Relaxed surfaces of WPbTe3 (Pnma)

Miller indices refer to the conventional cell with roughly a = 9.8 Å, b = 3.8 Å, c = 15.3 Å. A slab's termination, or an adsorbate's site, needn't be the most stable one. Unless it was free, the lattice is the bulk crystal's, which may come from another functional.

A (102) slab (8 Pb, 24 Te and 8 W atoms), relaxed in r2SCAN+rVV10 with the first 20 atoms held:
40
Lattice="3.6703 0 0 0 24.7736 0 0 0 31.0481" pbc="T T F"
W 0.918 0.277 13.549
Pb 0.918 5.077 13.523
Te 0.918 13.597 13.554
Te 2.753 23.034 13.591
Te 2.753 16.774 13.666
Pb 0.918 10.584 14.292
Te 2.753 2.211 14.448
Te 2.753 7.29 14.699
Te 0.918 19.666 14.69
W 2.753 14.709 15.374
W 0.918 16.961 15.674
Te 0.918 24.379 16.349
Te 2.753 12.003 16.358
Te 0.918 4.685 16.6
Pb 2.753 21.085 16.756
Te 0.918 14.895 17.382
Pb 2.753 1.819 17.525
W 2.753 6.619 17.499
Te 0.918 8.635 17.457
Te 2.753 18.073 17.494
Pb 0.918 23.07 7.648
Te 2.753 0.437 8.539
Te 0.918 22.476 10.544
Te 0.918 1.74 11.3
W 2.753 24.491 11.345
Te 2.753 5.142 19.734
W 0.918 7.168 19.697
Te 0.918 20.501 19.777
Te 2.753 23.637 19.883
Te 2.753 9.182 20.516
Pb 0.918 17.598 20.501
Te 0.918 1.745 20.836
W 2.753 21.581 21.615
W 0.918 23.825 21.9
Te 0.918 6.441 22.506
Te 2.753 18.879 22.594
Pb 2.753 2.987 22.819
Pb 2.753 8.572 23.408
Te 0.918 21.776 23.628
Te 2.753 0.118 23.774
